Relaxed point defects in GaAl2N3 (Cc)

Each is one defect in a periodic cell, named by the atoms that it adds and removes. Nearby atoms may have rearranged, and its site needn't be the most stable one. Unless it was free, the lattice is the bulk crystal's, which may come from another functional.

Si in place of one Al atom (Al23Ga12N36Si, charge -1), loosely relaxed in r2SCAN:
72
Lattice="7.8245 -2.7112 -5.0556 -1.5651 8.1335 -5.0559 1.5651 8.1335 5.0559" pbc="T T T"
N 6.294 5.888 -8.15
Al 6.243 2.269 -7.563
Al 6.264 7.681 -7.57
Ga 4.658 4.982 -7.515
N 3.2 8.071 -5.875
N 6.184 2.265 -5.661
N 0.055 7.72 -5.663
N 6.235 7.679 -5.666
N 4.619 5.015 -5.569
N 4.81 10.426 -5.623
Al 6.264 0.462 -5.096
Al 6.215 5.876 -5.054
Al 4.735 8.646 -5.068
Al 4.643 3.193 -5.025
Ga 7.815 3.151 -5.043
Si 1.661 8.263 -5.014
Al 6.323 11.334 -5.042
Ga 2.834 6.033 -4.934
N 6.311 0.398 -3.223
N 3.149 0.457 -3.166
N 1.582 3.073 -3.156
N 6.265 5.8 -3.156
N 1.568 8.539 -3.21
N 4.645 8.583 -3.158
N 4.649 3.131 -3.109
N 7.873 3.182 -3.096
N -0.04 5.865 -3.108
N 7.856 8.609 -3.096
N -0.037 11.314 -3.12
N 3.173 11.286 -3.13
N 6.264 11.266 -3.144
N 4.645 14.037 -3.141
N 3.2 5.824 -2.952
Al 4.721 -0.406 -2.615
Al 3.124 2.194 -2.471
Ga 6.275 2.22 -2.512
Ga 1.567 4.919 -2.493
Al 4.723 4.917 -2.497
Al 7.821 4.965 -2.512
Al 3.118 7.634 -2.534
Ga 6.251 7.65 -2.537
Al 0.001 7.66 -2.535
Ga 1.569 10.38 -2.523
Al 4.704 10.384 -2.544
Al 3.12 13.071 -2.545
N 0 2.319 -0.651
N 4.703 10.415 -0.653
N 3.021 12.923 -0.701
N 4.716 4.961 -0.601
N 7.802 4.976 -0.611
N 3.062 7.648 -0.629
N 6.291 7.638 -0.588
N -0.029 7.715 -0.64
N 1.584 10.319 -0.569
N 0.062 13.2 -0.613
N 3.069 2.066 -0.543
N 1.594 4.893 -0.545
Ga 0.001 0.49 0.004
Al 1.572 3.099 0.035
Ga 4.688 3.088 -0.005
Al 3.14 5.841 -0.036
Al 6.256 5.849 0.02
Al 1.53 8.551 0.009
Ga 4.677 8.579 -0.034
Al 3.133 11.232 -0.012
Ga 0.026 11.336 0
Al 1.705 14.037 0.034
N 3.139 5.82 1.868
N 1.51 8.59 1.904
Al 1.592 4.978 2.54
Ga 3.129 7.665 2.494
Al 1.572 10.381 2.513

Si in place of one Al atom (Al51Ga26N78Si, charge +1), relaxed in r2SCAN:
156
Lattice="-3.1297 10.8447 5.0557 7.825 2.7112 10.1118 1.5646 8.1335 -10.1116" pbc="T T T"
N 1.6 8.611 -8.164
Al 1.555 10.399 -7.579
N 3.129 7.727 -5.701
N 1.518 10.375 -5.675
N 0.034 13.081 -5.636
Al 1.568 8.585 -5.068
Al 4.685 8.579 -5.054
Ga 3.124 11.305 -5.054
Al 1.574 14.008 -5.069
Al -0.003 11.296 -5.048
Al -0.008 16.711 -5.046
N 1.569 8.536 -3.17
N 4.655 8.599 -3.151
N 1.568 13.964 -3.171
N 3.168 5.897 -3.104
N -0.045 11.313 -3.145
N 3.167 11.321 -3.103
N -0.044 16.737 -3.146
Ga 1.562 4.96 -2.528
Al 0.013 7.681 -2.537
Al 3.124 7.686 -2.523
Ga 1.562 10.381 -2.529
Al 4.707 10.392 -2.546
Al 0.007 13.105 -2.539
Al 3.121 13.11 -2.524
Al -1.576 15.821 -2.521
Ga 1.556 15.802 -2.527
Al 0.004 18.527 -2.541
N 0.005 2.303 -0.646
N 1.6 4.942 -0.579
N 6.296 7.649 -0.574
N 0.004 7.728 -0.641
N 3.092 7.66 -0.614
N 1.602 10.363 -0.577
N 4.705 10.435 -0.644
N 7.788 10.372 -0.615
N 0.004 13.149 -0.638
N 3.086 13.086 -0.619
N 6.295 13.074 -0.575
N -1.614 15.8 -0.617
N 1.6 15.789 -0.577
N 4.699 15.856 -0.641
Ga 0.004 0.461 -0.003
Al 1.551 3.159 0.006
Ga -0.003 5.883 0.002
Al 3.139 5.866 -0.014
Al 1.559 8.577 0.008
Ga 4.695 8.595 0.002
Ga 0.001 11.305 0.002
Al 3.142 11.292 -0.031
Al 6.256 11.287 0.008
Al -1.559 14.007 -0.013
Al 1.558 14.002 0.006
Ga 4.691 14.012 0.002
Ga -0.006 16.729 0
Al 3.139 16.717 -0.016
N 1.522 3.181 1.909
N 3.136 5.828 1.884
N -1.564 8.536 1.881
N 7.828 8.539 1.885
N 1.524 8.612 1.921
N 3.136 11.251 1.87
N 6.21 11.31 1.921
N -1.558 13.96 1.885
N 1.529 14.019 1.919
N 7.827 13.962 1.886
N 3.135 16.674 1.881
N 6.212 16.736 1.907
N 4.731 19.454 1.95
N 0.036 5.904 1.952
N 4.728 8.622 1.963
N 0.045 11.318 1.963
N 4.723 14.027 1.962
Ga 3.12 2.254 2.534
Al 1.571 4.973 2.515
Al 4.687 4.98 2.535
Al -0.009 7.69 2.53
Ga 3.127 7.667 2.524
Al 6.267 7.689 2.516
Ga -1.567 10.379 2.523
Al 1.588 10.401 2.499
Al 4.675 10.407 2.518
Ga 7.824 10.38 2.524
Al -0.01 13.11 2.531
Ga 3.126 13.081 2.505
Al 6.271 13.106 2.513
Al 1.577 15.816 2.512
Al 4.683 15.82 2.532
Ga 7.819 15.808 2.525
Ga 3.126 18.516 2.53
N 1.569 5.016 4.412
N 4.652 4.951 4.435
N -0.033 7.679 4.437
N 6.25 7.747 4.415
N 1.663 10.494 4.447
N -0.043 13.085 4.436
N 6.264 13.15 4.413
N 1.578 15.841 4.413
N 4.639 15.776 4.438
N 6.266 18.567 4.415
N 3.164 2.233 4.476
N 3.163 7.653 4.476
N -1.506 10.363 4.474
N 4.556 10.427 4.473
N 7.839 10.369 4.478
N 3.166 12.973 4.505
Al 4.704 3.158 5.039
Al 0.008 11.309 5.049
Al 4.714 13.995 5.049
Al 4.705 19.425 5.044
Al 3.122 5.86 5.064
Ga 6.253 5.887 5.056
Ga 1.571 8.577 5.064
Al 4.687 8.575 5.051
Al 7.813 8.581 5.066
Si 3.122 11.295 5.06
Ga 6.263 11.326 5.065
Ga 1.542 14.012 5.062
Al 3.122 16.709 5.066
Ga 6.253 16.721 5.058
N 3.088 11.311 6.847
N 4.706 3.113 6.936
N 4.696 8.54 6.938
N 0.008 11.252 6.936
N 4.698 13.958 6.937
N 3.089 5.892 6.966
N 6.296 5.9 7.005
N 1.604 8.613 7.002
N 7.781 8.603 6.967
N 6.292 11.323 7.005
N 1.602 14.032 6.999
N 3.085 16.741 6.968
N 6.293 16.744 7.007
Ga 4.693 4.956 7.583
Al 7.834 4.97 7.568
Al 3.137 7.676 7.578
Al 6.256 7.683 7.591
Al 1.545 10.392 7.578
Ga 4.707 10.371 7.577
Al 3.138 13.118 7.558
Al 6.254 13.114 7.596
Ga 4.69 15.811 7.585
N 3.135 13.135 9.448
N 6.216 7.664 9.492
N 1.529 10.379 9.473
N 4.722 10.368 9.515
N 6.219 13.087 9.495
N 4.725 15.79 9.533
Al 6.269 5.871 10.099
Al 4.686 8.577 10.116
Ga 3.126 11.304 10.12
Al 6.267 11.295 10.096
Al 4.685 14 10.114
N 4.654 14.021 12.018
Al 4.703 10.391 12.63
Al 3.125 13.108 12.648

Si in place of one Al atom (Al23Ga12N36Si, charge +1), loosely relaxed in HSE06:
72
Lattice="7.8245 -2.7112 -5.0556 -1.5651 8.1335 -5.0559 1.5651 8.1335 5.0559" pbc="T T T"
N 6.29 5.902 -8.154
Al 6.253 2.267 -7.575
Ga 4.688 4.959 -7.586
Al 6.235 7.692 -7.597
N 6.217 2.25 -5.674
N 3.223 7.786 -5.662
N 4.724 4.947 -5.637
N 0.052 7.662 -5.634
N 6.119 7.727 -5.642
N 4.728 10.26 -5.607
Al 6.265 0.452 -5.086
Al 4.683 3.153 -5.053
Ga 7.817 3.183 -5.055
Al 6.248 5.873 -5.058
Al 1.571 8.606 -5.057
Al 6.276 11.285 -5.061
Ga 3.139 5.874 -5.044
Si 4.682 8.581 -5.044
Ga 7.823 8.619 -5.046
N 4.654 8.601 -3.259
N 6.259 0.407 -3.185
N 1.57 3.117 -3.174
N 6.262 5.829 -3.168
N 1.57 8.542 -3.168
N 6.261 11.249 -3.171
N 3.168 0.47 -3.096
N 4.655 3.171 -3.141
N 7.848 3.18 -3.098
N -0.043 5.892 -3.143
N 3.166 5.894 -3.106
N 7.855 8.608 -3.108
N -0.052 11.309 -3.136
N 3.16 11.318 -3.107
N 4.654 14.032 -3.139
Al 4.712 -0.444 -2.552
Ga 6.252 2.236 -2.55
Al 3.117 2.264 -2.52
Ga 1.556 4.958 -2.525
Al 4.704 4.964 -2.536
Al 7.818 4.971 -2.521
Al 0.004 7.684 -2.537
Al 3.11 7.678 -2.536
Ga 6.269 7.661 -2.538
Ga 1.552 10.385 -2.526
Al 4.7 10.408 -2.548
Al 3.121 13.114 -2.525
N 4.691 10.428 -0.653
N 0.001 2.3 -0.644
N 3.087 2.251 -0.615
N 7.778 4.94 -0.613
N 1.595 4.954 -0.577
N 4.708 4.997 -0.637
N 3.097 7.674 -0.636
N 6.282 7.66 -0.599
N -0.01 7.751 -0.636
N 1.578 10.38 -0.58
N 3.101 13.108 -0.619
N 0.006 13.155 -0.641
Ga 0.001 0.461 0.001
Al 1.548 3.163 0.008
Ga 4.676 3.167 0.01
Al 3.141 5.874 -0.016
Al 6.253 5.87 0.007
Al 1.558 8.585 0.003
Ga 4.691 8.594 0.01
Al 3.133 11.302 -0.016
Al 1.564 14.009 0.011
N 3.134 5.829 1.883
N 1.525 8.594 1.908
Al 1.573 4.973 2.514
Ga 3.125 7.668 2.528
Al 1.576 10.388 2.513

Si in place of one Al atom (Al23Ga12N36Si, atomic moments summing to 0.6 μB), relaxed in HSE06:
72
Lattice="7.8245 -2.7112 -5.0556 -1.5651 8.1335 -5.0559 1.5651 8.1335 5.0559" pbc="T T T"
N 6.301 5.908 -8.145
Al 6.262 2.27 -7.566
Ga 4.699 4.963 -7.579
Al 6.246 7.696 -7.587
N 6.228 2.253 -5.666
N 3.238 7.795 -5.658
N 4.738 4.949 -5.63
N 0.066 7.665 -5.626
N 6.129 7.726 -5.635
N 4.744 10.265 -5.597
Al 6.277 0.455 -5.08
Al 6.263 5.873 -5.056
Al 1.586 8.608 -5.054
Al 6.288 11.289 -5.057
Al 4.695 3.158 -5.044
Ga 3.148 5.879 -5.038
Si 4.696 8.588 -5.039
N 4.658 8.606 -3.254
N 6.27 0.407 -3.181
N 1.579 3.118 -3.169
N 6.272 5.83 -3.166
N 1.581 8.542 -3.165
N 6.271 11.249 -3.166
N 3.178 0.477 -3.087
N 4.661 3.177 -3.133
N 7.861 3.185 -3.09
N -0.037 5.898 -3.135
N 3.178 5.9 -3.097
N 7.865 8.613 -3.097
N -0.044 11.315 -3.13
N 3.17 11.324 -3.097
N 4.66 14.036 -3.128
Al 4.723 -0.438 -2.546
Ga 6.264 2.24 -2.54
Al 3.127 2.269 -2.512
Ga 1.566 4.962 -2.519
Al 4.715 4.97 -2.529
Al 7.826 4.974 -2.514
Al 0.016 7.691 -2.532
Al 3.121 7.682 -2.525
Ga 6.276 7.664 -2.529
Ga 1.563 10.387 -2.517
Al 4.709 10.411 -2.542
Al 3.129 13.118 -2.515
N 0.015 2.309 -0.639
N 3.096 2.254 -0.609
N 7.786 4.944 -0.608
N 1.609 4.957 -0.571
N 4.719 5.008 -0.631
N 3.106 7.679 -0.626
N 6.297 7.662 -0.586
N 0.006 7.757 -0.634
N 1.593 10.38 -0.569
N 4.706 10.437 -0.649
N 3.107 13.108 -0.611
N 0.02 13.162 -0.636
Ga 0.01 0.465 0.008
Al 1.56 3.17 0.016
Ga 4.689 3.174 0.018
Ga 0.005 5.899 0.008
Al 3.151 5.879 -0.01
Al 6.264 5.874 0.017
Al 1.569 8.59 0.015
Ga 4.703 8.6 0.017
Ga 0.009 11.333 0.018
Al 3.145 11.303 -0.011
Al 1.574 14.015 0.019
N 3.143 5.83 1.888
N 1.531 8.6 1.919
Al 1.584 4.978 2.52
Ga 3.135 7.672 2.536
Al 1.586 10.395 2.519

Si in place of one Al atom (Al23Ga12N36Si, charge -1), loosely relaxed in HSE06:
72
Lattice="7.8245 -2.7112 -5.0556 -1.5651 8.1335 -5.0559 1.5651 8.1335 5.0559" pbc="T T T"
N 6.315 5.854 -8.213
Al 6.224 7.643 -7.657
Al 6.265 2.268 -7.551
Ga 4.709 4.966 -7.57
N 5.991 7.463 -5.845
N 6.216 2.258 -5.654
N 4.675 10.344 -5.671
N 4.706 4.889 -5.621
N 0.128 7.694 -5.636
N 3.284 7.84 -5.613
Al 6.274 0.443 -5.115
Al 6.239 5.815 -5.087
Ga 3.187 5.944 -5.05
Al 4.658 3.131 -5.045
Al 1.649 8.632 -5.04
Si 5.015 8.689 -4.996
Al 6.299 11.166 -5.039
Ga 7.532 8.776 -4.936
N 6.267 0.418 -3.227
N 1.593 3.113 -3.157
N 6.281 5.832 -3.177
N 4.647 8.594 -3.186
N 3.199 0.47 -3.084
N 4.651 3.185 -3.145
N 7.862 3.181 -3.117
N -0.023 5.891 -3.142
N 3.176 5.906 -3.091
N 1.572 8.572 -3.142
N -0.057 11.323 -3.144
N 3.164 11.32 -3.092
N 6.269 11.26 -3.13
N 4.675 14.048 -3.119
N 7.924 8.602 -2.957
Ga 6.255 2.239 -2.565
Al 4.764 -0.424 -2.483
Al 3.138 2.263 -2.511
Ga 1.572 4.956 -2.529
Al 4.719 4.977 -2.537
Al 7.826 4.957 -2.501
Al 0.021 7.684 -2.541
Al 3.113 7.698 -2.523
Ga 6.284 7.684 -2.528
Ga 1.526 10.417 -2.458
Al 4.707 10.396 -2.529
Al 3.148 13.119 -2.51
N 0.108 13.295 -0.712
N 0.028 2.271 -0.614
N 3.088 2.272 -0.612
N 1.607 4.95 -0.578
N 7.776 4.911 -0.602
N 4.712 5.024 -0.636
N 6.281 7.648 -0.582
N 0.005 7.723 -0.642
N 3.07 7.693 -0.615
N 4.66 10.416 -0.632
N 3.144 13.123 -0.606
N 1.493 10.442 -0.519
Ga 0.021 0.405 -0.028
Al 1.558 3.159 0.018
Ga 4.678 3.181 0.007
Ga 0.002 5.887 0
Al 3.147 5.892 -0.023
Al 6.274 5.863 0.025
Al 1.528 8.633 0.018
Ga 4.69 8.583 0.022
Al 3.093 11.313 -0.001
Al 1.617 14.042 0.002
N 3.172 5.832 1.859
N 1.541 8.584 1.929
Al 1.601 4.994 2.506
Ga 3.158 7.662 2.536
Al 1.612 10.376 2.544
